Relaxed point defects in Bi14MoO24 (P1)

Each is one defect in a periodic cell, named by the atoms that it adds and removes. Nearby atoms may have rearranged, and its site needn't be the most stable one. Unless it was free, the lattice is the bulk crystal's, which may come from another functional.

One O vacancy (Bi28Mo2O47), relaxed in HSE06:
77
Lattice="-4.4614 4.372 8.6659 -0.1009 -0.1354 17.3307 8.8915 8.8682 -0.01" pbc="T T T"
O 7.682 7.672 1.238
O 0.35 1.623 1.527
O 3.293 3.307 1.515
O 4.725 6.125 1.454
Bi 6.156 8.077 2.725
Bi 4.267 4.535 2.865
O 7.044 9.841 3.583
O 2.575 5.44 3.669
O 0.987 1.952 4.492
Bi 3.087 7.416 5.74
Bi 5.106 10.323 5.686
Bi 0.087 0.395 5.828
Bi 1.964 3.403 5.863
O -0.594 4.289 6.095
O 6.917 6.984 6.11
O 4.221 8.817 7.039
O 1.609 8.324 7.072
O 0.996 1.923 7.161
O 2.616 5.277 7.875
O 7.11 9.776 7.87
Bi 2.717 9.98 8.369
Bi 6.138 8.073 8.65
Bi 4.349 4.36 8.707
Bi -0.922 2.679 8.758
Bi 1.036 6.291 8.91
O 4.876 9.185 9.898
O 0.281 1.608 10.069
O 0.454 4.593 10.099
O 4.672 5.951 10.131
O -2.509 3.05 10.195
Bi 3.24 7.003 11.206
Bi 1.645 3.536 11.441
Bi 8.755 8.829 11.428
Bi 5.289 10.639 11.413
Bi -1.93 5.308 11.857
O 2.475 5.336 12.249
O 6.989 9.701 12.262
O 2.526 9.796 12.414
O -2.927 3.732 13.131
O -0.32 4.28 13.112
O 5.471 6.418 13.129
O -0.88 6.904 13.126
Mo 2.684 9.73 14.159
Bi -1.357 2.829 14.446
Bi 0.552 5.88 14.418
Bi 6.456 7.875 14.412
Bi 4.5 4.834 14.479
O 4.299 9.17 14.609
O 1.456 8.639 14.777
O -2.919 3.688 15.774
O -0.3 4.245 15.765
O 5.46 6.474 15.84
O -0.886 6.823 15.805
O 7.035 9.77 16.538
O 2.641 5.272 16.551
Bi -1.843 5.246 17.104
Bi -0.142 -0.041 17.373
Bi 1.696 3.562 17.351
Bi 3.48 7.048 17.415
Bi 5.259 10.609 17.355
O 0.424 4.654 18.598
O -2.577 2.951 18.683
O -1.203 7.52 18.7
O 4.844 8.99 18.722
O 1.844 7.423 18.794
O 3.237 11.998 18.757
Bi -1.011 2.555 20.12
Bi 0.746 6.209 20.061
Bi 2.461 9.78 20.481
O -1.989 5.201 21.13
O 1.444 8.147 21.747
O 4.061 8.665 21.73
O 3.63 11.273 21.712
Mo -1.838 5.371 22.871
O -1.278 7.002 23.23
O -3.424 5.132 23.578
O 3.645 11.264 24.427
